Relaxed point defects in Mo3WTe8 (P63/mmc)

Each is one defect in a periodic cell, named by the atoms that it adds and removes. Nearby atoms may have rearranged, and its site needn't be the most stable one. Unless it was free, the lattice is the bulk crystal's, which may come from another functional.

One W vacancy (Mo18Te48W5, charge -4, atomic moments summing to 1.6 μB), loosely relaxed in r2SCAN+rVV10:
71
Lattice="10.6268 6.1354 0 0 12.2707 0 0 0 14.1868" pbc="T T T"
Te 8.795 7.128 1.727
Te 1.766 7.222 1.725
Te 5.304 7.217 1.73
Te 7.122 10.24 1.722
Te 8.864 13.249 1.716
Te 10.57 16.335 1.736
Te 0.09 4.036 1.835
Te 3.59 4.101 1.816
Te 7.053 4.073 1.757
Te 3.539 10.261 1.758
Te 1.776 13.243 1.812
Te 5.219 13.354 1.882
Mo 8.814 5.1 3.547
Mo 5.371 5.235 3.546
Mo 3.532 8.219 3.547
W 7.069 8.222 3.548
Mo 1.694 11.137 3.548
Mo 5.376 11.167 3.545
Mo 8.862 11.245 3.55
Mo 7.194 14.3 3.543
W 10.58 14.297 3.548
Mo 1.84 5.273 3.553
Mo 10.522 8.039 3.553
Te 5.186 13.374 5.181
Te 0.086 4.037 5.27
Te 3.588 4.113 5.286
Te 3.542 10.261 5.336
Te 1.761 13.237 5.298
Te 7.052 16.34 5.335
Te 8.793 7.126 5.373
Te 1.767 7.225 5.374
Te 5.304 7.218 5.364
Te 7.119 10.239 5.375
Te 8.86 13.252 5.379
Te 10.569 16.334 5.36
Te 0.018 2.037 8.817
Te 1.789 5.104 8.816
Te 5.321 5.106 8.828
Te 0.009 8.176 8.838
Te 7.094 8.179 8.837
Te 1.783 11.248 8.828
Te 5.321 11.256 8.823
Te 3.549 14.314 8.844
Te 7.084 14.309 8.827
Te 3.555 8.183 8.854
Te 8.877 11.237 8.858
Te 8.863 17.376 8.852
W 0.045 4.068 10.638
Mo 3.547 4.106 10.641
Mo 1.774 7.137 10.637
Mo 5.336 7.147 10.64
Mo 8.876 7.168 10.637
Mo 0.022 10.216 10.64
W 3.559 10.243 10.64
Mo 7.075 10.219 10.64
Mo 1.763 13.284 10.64
Mo 5.335 13.281 10.642
Mo 8.86 13.307 10.641
W 7.082 16.346 10.64
Te 0.011 8.172 12.44
Te 3.551 8.182 12.428
Te 7.099 8.178 12.44
Te 8.878 11.237 12.421
Te 3.548 14.315 12.438
Te 8.861 17.38 12.43
Te 0.015 2.038 12.459
Te 1.787 5.107 12.461
Te 5.319 5.107 12.451
Te 1.781 11.249 12.451
Te 5.321 11.253 12.457
Te 7.085 14.311 12.455

One W vacancy (Mo18Te48W5, charge -2, atomic moments summing to 1.8 μB), relaxed in r2SCAN+rVV10:
71
Lattice="10.6268 6.1354 0 0 12.2707 0 0 0 14.1868" pbc="T T T"
Te 7.076 4.092 1.72
Te 1.781 7.183 1.734
Te 5.317 7.23 1.724
Te 7.136 10.244 1.676
Te 8.84 13.257 1.737
Te 10.546 16.291 1.703
Te 0.073 4.056 1.79
Te 3.641 4.105 1.839
Te 8.807 7.132 1.76
Te 3.539 10.281 1.81
Te 1.732 13.182 1.791
Te 5.104 13.429 1.979
Mo 1.842 5.195 3.545
Mo 5.434 5.241 3.548
Mo 10.568 8.1 3.542
Mo 3.539 8.183 3.548
W 7.051 8.252 3.548
Mo 5.47 11.19 3.549
Mo 8.854 11.222 3.545
W 10.603 14.28 3.547
Mo 7.161 14.373 3.549
Mo 8.823 17.331 3.547
Mo 1.588 11.125 3.551
Te 5.109 13.43 5.118
Te 0.075 4.055 5.294
Te 3.638 4.109 5.26
Te 8.813 7.133 5.333
Te 3.54 10.281 5.29
Te 1.731 13.183 5.301
Te 7.076 4.093 5.376
Te 1.78 7.181 5.36
Te 5.319 7.229 5.373
Te 7.141 10.245 5.418
Te 8.843 13.254 5.357
Te 10.544 16.287 5.392
Te 0.015 2.038 8.831
Te 1.789 5.105 8.833
Te 5.324 5.109 8.84
Te 0.012 8.172 8.84
Te 3.555 8.181 8.846
Te 7.096 8.178 8.839
Te 1.782 11.243 8.836
Te 5.322 11.252 8.836
Te 3.548 14.312 8.837
Te 7.087 14.311 8.838
Te 8.868 17.38 8.847
Te 8.877 11.24 8.853
W 0.031 4.075 10.64
Mo 3.552 4.087 10.64
Mo 1.781 7.148 10.64
Mo 5.331 7.155 10.641
Mo 8.87 7.162 10.639
Mo 0.017 10.215 10.641
W 3.556 10.228 10.64
Mo 7.089 10.219 10.641
Mo 1.776 13.288 10.64
Mo 5.319 13.291 10.642
Mo 8.868 13.297 10.64
W 7.095 16.355 10.64
Te 0.013 2.038 12.449
Te 1.788 5.106 12.448
Te 5.323 5.108 12.44
Te 0.012 8.171 12.44
Te 3.553 8.183 12.435
Te 7.098 8.178 12.44
Te 1.781 11.244 12.443
Te 5.321 11.249 12.445
Te 8.876 11.241 12.429
Te 3.547 14.312 12.445
Te 7.089 14.313 12.442
Te 8.866 17.381 12.433

One W vacancy (Mo18Te48W5, charge -3, atomic moments summing to 2.2 μB), relaxed in r2SCAN+rVV10:
71
Lattice="10.6268 6.1354 0 0 12.2707 0 0 0 14.1868" pbc="T T T"
Te 8.79 7.116 1.708
Te 1.771 7.234 1.708
Te 5.297 7.208 1.729
Te 7.125 10.221 1.718
Te 8.878 13.257 1.717
Te 10.573 16.349 1.728
Te 0.068 4.05 1.827
Te 3.546 10.264 1.757
Te 5.284 13.311 1.831
Te 7.051 16.337 1.756
Te 3.555 4.054 1.885
Te 1.806 13.296 1.887
Mo 8.812 5.104 3.546
Mo 5.368 5.221 3.546
Mo 3.526 8.219 3.546
W 7.077 8.196 3.547
Mo 1.699 11.141 3.547
Mo 5.392 11.159 3.543
Mo 8.856 11.247 3.548
Mo 7.202 14.294 3.543
W 10.605 14.312 3.547
Mo 1.804 5.302 3.552
Mo 10.478 8.058 3.551
Te 3.551 4.073 5.234
Te 1.784 13.289 5.234
Te 5.245 13.334 5.201
Te 0.064 4.052 5.275
Te 3.548 10.265 5.336
Te 7.052 16.334 5.335
Te 8.787 7.114 5.387
Te 1.771 7.238 5.388
Te 5.295 7.206 5.365
Te 7.123 10.22 5.374
Te 8.878 13.259 5.376
Te 10.572 16.351 5.366
Te 0.014 2.04 8.829
Te 1.784 5.106 8.827
Te 5.319 5.105 8.837
Te 0.008 8.176 8.84
Te 3.553 8.183 8.849
Te 7.093 8.18 8.839
Te 1.782 11.249 8.837
Te 5.322 11.255 8.83
Te 3.552 14.313 8.838
Te 7.085 14.309 8.831
Te 8.861 17.378 8.849
Te 8.871 11.242 8.851
W 0.028 4.078 10.64
Mo 3.547 4.09 10.64
Mo 1.775 7.145 10.639
Mo 5.33 7.152 10.64
Mo 8.869 7.164 10.639
Mo 0.014 10.218 10.64
W 3.559 10.236 10.64
Mo 7.081 10.221 10.642
Mo 1.777 13.292 10.64
Mo 5.326 13.288 10.644
Mo 8.861 13.301 10.642
W 7.086 16.347 10.64
Te 5.317 5.107 12.444
Te 0.009 8.175 12.44
Te 3.55 8.182 12.432
Te 7.094 8.179 12.441
Te 1.78 11.25 12.444
Te 8.872 11.242 12.431
Te 3.549 14.314 12.446
Te 8.86 17.38 12.432
Te 0.013 2.04 12.45
Te 1.783 5.107 12.452
Te 5.32 11.252 12.454
Te 7.086 14.311 12.453

One W vacancy (Mo18Te48W5, charge -1, atomic moments summing to 2.4 μB), loosely relaxed in r2SCAN+rVV10:
71
Lattice="10.6268 6.1354 0 0 12.2707 0 0 0 14.1868" pbc="T T T"
Te 7.08 4.093 1.722
Te 8.799 7.131 1.734
Te 1.779 7.192 1.72
Te 5.312 7.219 1.724
Te 7.133 10.232 1.677
Te 8.861 13.26 1.729
Te 10.549 16.305 1.702
Te 0.044 4.071 1.787
Te 3.539 10.265 1.793
Te 3.606 4.071 1.902
Te 1.759 13.233 1.883
Te 5.174 13.389 1.992
Mo 1.794 5.227 3.548
Mo 5.432 5.233 3.549
Mo 10.502 8.12 3.546
Mo 3.533 8.179 3.547
W 7.062 8.234 3.547
Mo 1.607 11.111 3.547
Mo 5.457 11.152 3.549
Mo 8.84 11.233 3.547
W 10.617 14.289 3.547
Mo 7.204 14.371 3.549
Mo 8.828 17.353 3.547
Te 5.178 13.388 5.104
Te 3.603 4.075 5.2
Te 1.757 13.234 5.212
Te 0.044 4.07 5.306
Te 3.538 10.265 5.303
Te 7.081 4.094 5.376
Te 8.8 7.131 5.359
Te 1.778 7.192 5.376
Te 5.312 7.22 5.372
Te 7.135 10.231 5.418
Te 8.863 13.259 5.366
Te 10.549 16.307 5.392
Te 0.015 2.04 8.836
Te 1.788 5.105 8.834
Te 5.321 5.108 8.842
Te 0.013 8.174 8.841
Te 3.553 8.182 8.847
Te 7.095 8.178 8.841
Te 1.782 11.247 8.839
Te 5.323 11.252 8.836
Te 3.55 14.311 8.835
Te 7.088 14.311 8.837
Te 8.866 17.38 8.849
Te 8.874 11.242 8.851
W 0.026 4.08 10.64
Mo 3.552 4.081 10.64
Mo 1.78 7.148 10.64
Mo 5.33 7.155 10.64
Mo 8.869 7.162 10.639
Mo 0.016 10.216 10.64
W 3.556 10.231 10.639
Mo 7.09 10.22 10.639
Mo 1.783 13.292 10.64
Mo 5.319 13.292 10.641
Mo 8.867 13.297 10.639
W 7.092 16.353 10.639
Te 0.014 2.04 12.444
Te 1.788 5.105 12.446
Te 5.321 5.107 12.438
Te 0.011 8.173 12.438
Te 3.552 8.183 12.433
Te 7.095 8.18 12.439
Te 1.781 11.247 12.441
Te 8.873 11.243 12.429
Te 5.323 11.25 12.443
Te 3.55 14.312 12.446
Te 7.09 14.312 12.441
Te 8.865 17.381 12.43

One Mo vacancy (Mo17Te48W6, charge -4, atomic moments summing to 1.6 μB), relaxed in r2SCAN+rVV10:
71
Lattice="10.6268 6.1354 0 0 12.2707 0 0 0 14.1868" pbc="T T T"
Te 3.52 4.087 1.749
Te 7.025 4.069 1.73
Te 5.247 7.135 1.708
Te 1.753 7.216 1.741
Te 3.58 10.236 1.704
Te 5.32 13.26 1.716
Te 8.849 13.356 1.707
Te 1.728 1.068 1.833
Te 0.042 4.087 1.824
Te 8.844 7.115 1.823
Te 7.165 10.17 1.847
Te 10.622 16.403 1.77
Mo 5.269 5.122 3.545
Mo 1.829 5.217 3.538
Mo 3.536 8.224 3.546
Mo 1.86 11.171 3.541
Mo 5.299 11.251 3.547
W 3.651 14.327 3.535
Mo 7.051 14.293 3.547
W 10.592 14.35 3.547
Mo 8.76 17.278 3.55
W 6.961 8.029 3.553
Mo 8.924 11.425 3.552
Te 1.659 1.112 5.155
Te 0.034 4.105 5.29
Te 3.513 4.08 5.33
Te 8.811 7.103 5.312
Te 1.751 7.208 5.349
Te 7.161 10.171 5.253
Te 0.002 10.269 5.326
Te 7.02 4.066 5.364
Te 5.241 7.131 5.387
Te 3.576 10.235 5.386
Te 5.313 13.265 5.37
Te 8.847 13.361 5.391
Te 0 2.043 8.845
Te 1.774 5.105 8.828
Te 5.32 5.106 8.849
Te 0.009 8.179 8.839
Te 3.545 8.181 8.847
Te 7.097 8.174 8.814
Te 5.325 11.24 8.846
Te 8.869 11.24 8.824
Te 1.774 11.256 8.832
Te 3.537 14.309 8.822
Te 7.087 14.314 8.848
Te 8.863 17.383 8.825
W 0.006 4.1 10.639
Mo 3.539 4.074 10.641
Mo 1.773 7.147 10.64
Mo 8.84 7.15 10.639
Mo 5.336 7.165 10.637
Mo 0.005 10.225 10.64
W 3.54 10.229 10.64
Mo 7.107 10.206 10.639
Mo 1.788 13.291 10.644
Mo 5.302 13.297 10.641
Mo 8.869 13.28 10.637
W 7.103 16.363 10.639
Te 5.319 5.111 12.433
Te 0.004 8.179 12.443
Te 3.55 8.18 12.431
Te 10.625 8.18 12.437
Te 5.325 11.239 12.434
Te 1.773 11.252 12.45
Te 7.09 14.311 12.428
Te 1.771 5.107 12.452
Te 8.86 5.114 12.452
Te 7.093 8.174 12.464
Te 8.867 11.242 12.451
Te 3.539 14.312 12.461

One Mo vacancy (Mo17Te48W6, charge -2, atomic moments summing to 1.8 μB), loosely relaxed in r2SCAN+rVV10:
71
Lattice="10.6268 6.1354 0 0 12.2707 0 0 0 14.1868" pbc="T T T"
Te 3.54 4.101 1.727
Te 5.24 7.136 1.73
Te 1.759 7.219 1.738
Te 3.575 10.245 1.676
Te 5.288 13.269 1.734
Te 8.863 13.32 1.71
Te 7.01 16.3 1.706
Te 8.778 7.055 1.778
Te 7.145 10.189 1.804
Te 10.621 16.414 1.811
Te 0.094 4.058 1.884
Te 1.606 1.15 1.956
Mo 5.286 5.09 3.544
W 6.984 8.076 3.526
Mo 3.511 8.249 3.547
Mo 1.913 11.205 3.549
Mo 5.286 11.234 3.539
Mo 8.924 11.358 3.544
Mo 7.068 14.272 3.543
W 10.598 14.313 3.549
Mo 8.681 17.268 3.548
W 3.631 2.12 3.558
Mo 1.889 5.225 3.55
Te 1.619 1.165 5.133
Te 0.077 4.112 5.279
Te 5.261 7.139 5.349
Te 8.792 7.068 5.29
Te 7.147 10.179 5.263
Te 10.62 16.415 5.289
Te 3.546 4.106 5.376
Te 1.761 7.217 5.364
Te 3.584 10.246 5.416
Te 5.307 13.259 5.354
Te 8.859 13.317 5.38
Te 7.008 16.295 5.381
Te 0.001 2.042 8.84
Te 1.777 5.11 8.834
Te 5.324 5.109 8.848
Te 0.011 8.181 8.837
Te 3.55 8.18 8.845
Te 7.095 8.176 8.824
Te 5.329 11.241 8.845
Te 8.87 11.241 8.835
Te 1.779 11.253 8.839
Te 3.544 14.311 8.83
Te 7.093 14.311 8.846
Te 8.863 17.381 8.828
W 0.012 4.09 10.637
Mo 3.545 4.081 10.638
Mo 1.776 7.153 10.639
Mo 5.333 7.164 10.638
Mo 8.848 7.151 10.638
Mo 0.006 10.223 10.636
W 3.551 10.226 10.639
Mo 7.102 10.21 10.641
Mo 1.781 13.296 10.639
Mo 5.314 13.292 10.638
Mo 8.872 13.288 10.638
W 7.104 16.358 10.638
Te 0 2.042 12.436
Te 1.775 5.109 12.443
Te 5.323 5.109 12.43
Te 0.009 8.183 12.44
Te 3.551 8.181 12.432
Te 5.327 11.242 12.434
Te 8.872 11.242 12.441
Te 1.777 11.251 12.437
Te 3.546 14.313 12.444
Te 7.093 14.31 12.429
Te 8.862 17.381 12.443
Te 7.094 8.174 12.455

One Mo vacancy (Mo17Te48W6, charge -3, atomic moments summing to 2.4 μB), loosely relaxed in r2SCAN+rVV10:
71
Lattice="10.6268 6.1354 0 0 12.2707 0 0 0 14.1868" pbc="T T T"
Te 7.029 4.075 1.73
Te 5.24 7.126 1.706
Te 1.743 7.205 1.748
Te 3.584 10.226 1.711
Te 5.336 13.26 1.725
Te 8.855 13.361 1.697
Te 0.015 4.1 1.802
Te 3.511 4.073 1.755
Te 8.803 7.117 1.779
Te 7.166 10.167 1.84
Te 0.003 10.28 1.768
Te 1.731 1.072 1.865
Mo 5.263 5.115 3.546
Mo 1.812 5.196 3.547
W 6.954 8.032 3.548
Mo 3.539 8.21 3.546
Mo 1.865 11.201 3.545
Mo 5.31 11.242 3.547
Mo 8.917 11.431 3.549
W 3.634 14.302 3.545
Mo 7.075 14.299 3.546
W 10.583 14.355 3.546
Mo 8.765 17.303 3.545
Te 1.721 1.078 5.222
Te 0.016 4.109 5.294
Te 3.512 4.072 5.336
Te 8.803 7.117 5.309
Te 1.746 7.208 5.343
Te 7.163 10.168 5.256
Te 0.002 10.282 5.322
Te 7.03 4.073 5.36
Te 5.24 7.125 5.388
Te 3.583 10.226 5.38
Te 5.335 13.261 5.368
Te 8.856 13.363 5.398
Te 1.773 5.109 8.83
Te 5.32 5.107 8.848
Te 0.009 8.181 8.839
Te 3.544 8.18 8.845
Te 7.093 8.174 8.818
Te 10.626 8.179 8.844
Te 5.325 11.24 8.844
Te 8.867 11.243 8.829
Te 1.776 11.253 8.836
Te 3.541 14.311 8.826
Te 7.088 14.316 8.845
Te 8.861 17.384 8.827
W 0.007 4.098 10.638
Mo 3.539 4.077 10.639
Mo 1.773 7.15 10.64
Mo 5.33 7.164 10.637
Mo 8.842 7.15 10.639
Mo 0.004 10.226 10.639
W 3.544 10.226 10.638
Mo 7.102 10.209 10.638
Mo 1.785 13.293 10.64
Mo 5.308 13.295 10.638
Mo 8.867 13.288 10.637
W 7.103 16.361 10.639
Te 1.771 5.108 12.448
Te 5.318 5.109 12.43
Te 8.86 5.114 12.449
Te 0.004 8.182 12.441
Te 3.548 8.181 12.432
Te 10.625 8.18 12.434
Te 5.325 11.241 12.433
Te 8.866 11.244 12.446
Te 1.776 11.252 12.441
Te 7.089 14.312 12.43
Te 7.09 8.175 12.458
Te 3.542 14.311 12.451

One Mo vacancy (Mo17Te48W6, charge -5, atomic moments summing to 0.9 μB), relaxed in r2SCAN+rVV10:
71
Lattice="10.6268 6.1354 0 0 12.2707 0 0 0 14.1868" pbc="T T T"
Te 7.026 4.076 1.732
Te 5.242 7.131 1.704
Te 1.749 7.208 1.748
Te 3.578 10.226 1.713
Te 5.33 13.267 1.719
Te 8.845 13.36 1.703
Te 0.024 4.078 1.836
Te 3.499 4.082 1.767
Te 8.851 7.128 1.82
Te 7.165 10.172 1.848
Te 1.786 13.296 1.784
Te 10.618 16.404 1.768
Mo 5.27 5.125 3.546
W 6.955 8.027 3.549
Mo 3.547 8.219 3.547
Mo 1.85 11.17 3.536
Mo 5.298 11.254 3.544
W 3.649 14.309 3.539
Mo 7.058 14.296 3.547
W 10.585 14.349 3.546
Mo 8.765 17.293 3.547
Mo 1.803 5.218 3.558
Mo 8.92 11.435 3.556
Te 1.712 1.074 5.218
Te 0.017 4.137 5.332
Te 3.507 4.073 5.327
Te 8.833 7.128 5.291
Te 1.753 7.22 5.349
Te 7.159 10.172 5.25
Te 10.625 16.41 5.318
Te 7.027 4.074 5.359
Te 5.244 7.131 5.391
Te 3.572 10.233 5.373
Te 5.324 13.267 5.368
Te 8.846 13.366 5.397
Te 0 2.043 8.846
Te 1.77 5.1 8.817
Te 8.864 5.117 8.817
Te 0.009 8.181 8.841
Te 7.098 8.176 8.81
Te 5.326 11.241 8.842
Te 8.867 11.239 8.818
Te 1.777 11.261 8.82
Te 3.533 14.302 8.802
Te 5.315 5.103 8.853
Te 3.545 8.183 8.851
Te 7.083 14.314 8.855
W 0.005 4.106 10.637
Mo 3.524 4.059 10.637
Mo 1.77 7.136 10.635
Mo 8.838 7.145 10.639
Mo 5.34 7.168 10.637
Mo 0.006 10.238 10.637
W 3.536 10.239 10.639
Mo 7.107 10.207 10.641
Mo 1.8 13.288 10.64
Mo 5.287 13.298 10.641
Mo 8.87 13.273 10.637
W 7.11 16.37 10.636
Te 0.001 2.045 12.432
Te 5.311 5.105 12.424
Te 0.004 8.181 12.438
Te 3.546 8.18 12.421
Te 5.323 11.242 12.433
Te 7.087 14.312 12.42
Te 1.767 5.101 12.457
Te 8.863 5.117 12.458
Te 7.094 8.174 12.468
Te 8.868 11.241 12.457
Te 1.773 11.258 12.456
Te 3.531 14.307 12.475

One Mo vacancy (Mo17Te48W6, charge -1, atomic moments summing to 0.9 μB), loosely relaxed in r2SCAN+rVV10:
71
Lattice="10.6268 6.1354 0 0 12.2707 0 0 0 14.1868" pbc="T T T"
Te 3.567 4.102 1.705
Te 5.26 7.145 1.734
Te 1.774 7.211 1.735
Te 3.539 10.273 1.714
Te 5.279 13.276 1.736
Te 8.857 13.323 1.718
Te 7.04 16.32 1.732
Te 10.625 16.372 1.743
Te 0.104 4.111 1.811
Te 8.82 7.06 1.806
Te 7.158 10.176 1.826
Te 1.572 1.178 1.924
W 3.585 2.137 3.54
Mo 5.29 5.107 3.546
Mo 1.909 5.198 3.539
W 7.022 8.037 3.548
Mo 3.52 8.245 3.544
Mo 1.773 11.227 3.547
Mo 5.285 11.249 3.543
Mo 8.965 11.346 3.542
Mo 7.06 14.282 3.544
W 10.61 14.336 3.544
Mo 8.801 17.241 3.554
Te 1.573 1.17 5.168
Te 0.103 4.074 5.236
Te 8.789 7.039 5.331
Te 7.157 10.177 5.263
Te 5.274 13.276 5.35
Te 3.56 4.101 5.38
Te 5.257 7.144 5.361
Te 1.775 7.207 5.351
Te 0.003 10.231 5.355
Te 3.543 10.271 5.375
Te 8.857 13.321 5.368
Te 7.034 16.311 5.364
Te 1.775 5.11 8.839
Te 5.323 5.108 8.85
Te 0.008 8.177 8.842
Te 3.547 8.182 8.844
Te 7.093 8.175 8.828
Te 10.625 8.18 8.843
Te 5.325 11.24 8.843
Te 8.868 11.243 8.838
Te 1.776 11.253 8.843
Te 3.541 14.31 8.833
Te 7.088 14.31 8.845
Te 8.861 17.377 8.839
Mo 1.776 1.027 10.641
W 0.009 4.091 10.64
Mo 3.543 4.079 10.638
Mo 1.777 7.155 10.64
Mo 5.328 7.164 10.638
Mo 8.849 7.151 10.639
Mo 0.005 10.22 10.64
W 3.55 10.225 10.639
Mo 7.098 10.211 10.639
Mo 5.312 13.29 10.639
Mo 8.866 13.289 10.64
W 7.099 16.354 10.64
Te 1.776 5.11 12.439
Te 5.321 5.109 12.428
Te 0.006 8.179 12.439
Te 3.551 8.183 12.434
Te 10.623 8.179 12.437
Te 5.324 11.241 12.436
Te 8.866 11.243 12.44
Te 1.777 11.252 12.436
Te 3.542 14.311 12.444
Te 7.087 14.309 12.434
Te 8.859 17.38 12.441
Te 7.091 8.175 12.451

One interstitial Te atom (Mo18Te49W6, charge -2), relaxed in r2SCAN+rVV10:
73
Lattice="10.6268 6.1354 0 0 12.2707 0 0 0 14.1868" pbc="T T T"
Te 3.54 12.269 -0.001
Te 3.542 4.062 1.875
Te 1.774 7.139 1.87
Te 5.295 7.146 1.872
Te 8.841 7.178 1.865
Te 0.02 10.24 1.874
Te 7.052 10.241 1.875
Te 10.602 10.226 1.854
Te 8.857 13.313 1.866
Te 7.099 16.364 1.86
Te 1.684 1.075 2.003
Te 3.542 10.12 1.992
Te 5.403 13.347 2.005
W 3.543 2.069 3.724
Mo 1.746 5.097 3.659
Mo 5.325 5.106 3.663
Mo 8.845 5.129 3.66
W 0.001 8.174 3.66
W 7.062 8.175 3.663
Mo 10.528 8.243 3.747
Mo 1.758 11.232 3.718
Mo 5.319 11.236 3.723
Mo 8.854 11.265 3.658
Mo 3.534 8.081 3.754
Mo 7.174 14.382 3.753
Te 1.734 1.042 5.483
Te 3.535 4.119 5.468
Te 7.095 4.138 5.498
Te 1.73 7.122 5.483
Te 5.333 7.126 5.487
Te 8.81 7.155 5.486
Te 3.537 10.189 5.497
Te 7.1 10.216 5.468
Te 10.601 10.266 5.49
Te 5.345 13.314 5.489
Te 8.892 13.287 5.486
Te 10.598 16.349 5.464
Te 3.548 2.078 8.687
Te 1.752 5.142 8.701
Te 5.355 5.144 8.695
Te 8.821 5.116 8.693
Te 3.552 8.148 8.716
Te 7.112 8.139 8.691
Te 10.614 8.189 8.715
Te 1.744 11.224 8.695
Te 5.354 11.225 8.7
Te 8.904 11.248 8.703
Te 7.116 14.323 8.72
Te 10.619 14.263 8.69
Mo 3.555 4.186 10.429
Mo 7.184 10.161 10.438
Mo 10.538 16.29 10.429
Mo 1.766 1.032 10.46
W 0.024 4.09 10.523
W 7.086 4.095 10.521
Mo 8.86 7.139 10.523
Mo 1.763 7.163 10.523
Mo 5.343 7.168 10.522
W 3.548 10.199 10.459
Mo 5.327 13.305 10.466
Mo 8.869 13.275 10.526
Te 3.542 2.147 12.192
Te 1.684 11.19 12.176
Te 5.402 11.193 12.185
Te 0.033 2.024 12.311
Te 1.793 5.122 12.312
Te 5.313 5.126 12.312
Te 3.549 8.205 12.308
Te 7.112 8.177 12.329
Te 8.874 11.226 12.32
Te 7.065 14.302 12.309
Te 10.615 14.31 12.324
Te 8.859 17.36 12.316

One interstitial Te atom (Mo18Te49W6, charge -1, atomic moments summing to 0.8 μB), relaxed in r2SCAN+rVV10:
73
Lattice="10.6268 6.1354 0 0 12.2707 0 0 0 14.1868" pbc="T T T"
Te 3.543 12.27 -0.001
Te 7.082 4.108 1.844
Te 3.518 4.079 1.864
Te 1.752 7.146 1.856
Te 5.28 7.151 1.857
Te 8.819 7.189 1.864
Te 7.041 10.247 1.863
Te 10.582 10.239 1.856
Te 8.846 13.323 1.853
Te 10.621 16.386 1.863
Te 1.63 1.106 2.009
Te 3.503 10.145 1.982
Te 5.361 13.366 1.996
W 3.503 2.086 3.716
Mo 1.731 5.111 3.655
Mo 5.306 5.11 3.651
Mo 8.827 5.135 3.654
Mo 3.51 8.098 3.726
W 7.04 8.186 3.655
Mo 5.298 11.246 3.698
Mo 1.724 11.255 3.71
Mo 8.833 11.278 3.653
W 10.616 14.324 3.651
Mo 7.149 14.393 3.723
Mo 10.498 8.259 3.752
Te 1.707 1.058 5.486
Te 3.519 4.129 5.465
Te 7.076 4.138 5.484
Te 1.721 7.138 5.475
Te 5.308 7.135 5.47
Te 8.779 7.159 5.484
Te 3.517 10.204 5.477
Te 7.075 10.228 5.455
Te 10.583 10.287 5.49
Te 5.321 13.323 5.467
Te 8.87 13.305 5.473
Te 10.58 16.36 5.461
Te 0.011 2.038 8.728
Te 3.569 2.063 8.708
Te 1.778 5.132 8.713
Te 5.365 5.129 8.707
Te 0.011 8.128 8.701
Te 3.569 8.138 8.719
Te 7.131 8.116 8.693
Te 1.768 11.215 8.717
Te 5.378 11.21 8.697
Te 8.934 11.244 8.701
Te 7.132 14.314 8.723
Te 8.845 17.368 8.71
Mo 7.215 10.144 10.432
W 0.046 4.081 10.528
Mo 3.577 4.17 10.458
Mo 8.881 7.125 10.53
Mo 1.781 7.158 10.533
Mo 5.357 7.154 10.528
W 3.585 10.18 10.469
Mo 1.788 13.292 10.486
Mo 5.362 13.282 10.474
Mo 8.887 13.269 10.53
Mo 10.566 16.28 10.461
W 7.098 16.352 10.531
Te 3.582 2.123 12.202
Te 1.728 11.172 12.188
Te 5.458 11.162 12.176
Te 0.045 2.019 12.321
Te 1.807 5.117 12.325
Te 5.334 5.12 12.328
Te 0.004 8.159 12.34
Te 3.571 8.188 12.32
Te 7.134 8.166 12.328
Te 8.895 11.216 12.319
Te 7.091 14.289 12.318
Te 8.868 17.351 12.33

One interstitial W atom (Mo18Te48W7, charge +2), relaxed in r2SCAN+rVV10:
73
Lattice="10.6268 6.1354 0 0 12.2707 0 0 0 14.1868" pbc="T T T"
Te 6.931 4.005 1.596
Te 3.685 10.139 1.576
Te 10.62 10.396 1.591
Te 1.81 1.056 1.739
Te 3.503 4.101 1.733
Te 5.311 7.125 1.734
Te 1.795 7.182 1.73
Te 7.109 10.239 1.731
Te 5.301 13.255 1.731
Te 8.825 13.315 1.735
Te 10.613 16.31 1.743
Te 8.816 7.174 1.757
W 3.585 2.069 3.531
Mo 0.008 2.493 3.532
Mo 1.732 5.142 3.532
Mo 5.296 5.065 3.532
W 0.001 8.126 3.532
Mo 3.571 8.207 3.532
W 7.028 8.213 3.531
Mo 2.174 11.017 3.532
Mo 5.303 11.204 3.532
Mo 8.885 11.277 3.532
W 0.017 12.264 3.533
Mo 7.035 14.328 3.532
Mo 8.472 17.153 3.532
Te 1.809 1.058 5.326
Te 3.503 4.1 5.331
Te 5.311 7.125 5.329
Te 1.794 7.183 5.335
Te 8.813 7.174 5.307
Te 7.11 10.24 5.331
Te 5.299 13.256 5.334
Te 8.825 13.316 5.329
Te 10.609 16.31 5.322
Te 6.931 4.006 5.469
Te 3.685 10.14 5.489
Te 10.62 10.396 5.473
Te 0.005 2.041 8.838
Te 1.78 5.113 8.839
Te 5.318 5.11 8.843
Te 0.006 8.178 8.828
Te 3.551 8.174 8.842
Te 7.092 8.177 8.827
Te 1.779 11.244 8.841
Te 5.324 11.245 8.841
Te 8.861 11.247 8.844
Te 3.548 14.313 8.828
Te 7.089 14.311 8.839
Te 8.862 17.382 8.837
W 0.011 4.086 10.63
Mo 3.546 4.079 10.63
Mo 1.772 7.158 10.63
Mo 5.33 7.159 10.631
Mo 8.857 7.157 10.632
Mo 0.005 10.215 10.631
W 3.555 10.22 10.632
Mo 7.092 10.212 10.631
Mo 1.783 13.295 10.632
Mo 5.314 13.293 10.63
Mo 8.868 13.297 10.63
W 7.094 16.355 10.63
Te 0.006 2.043 12.425
Te 1.78 5.112 12.42
Te 5.318 5.109 12.417
Te 0.006 8.176 12.433
Te 3.55 8.173 12.42
Te 7.092 8.177 12.437
Te 1.779 11.244 12.422
Te 5.325 11.247 12.42
Te 8.861 11.247 12.417
Te 3.55 14.313 12.433
Te 7.09 14.31 12.42
Te 8.861 17.38 12.426
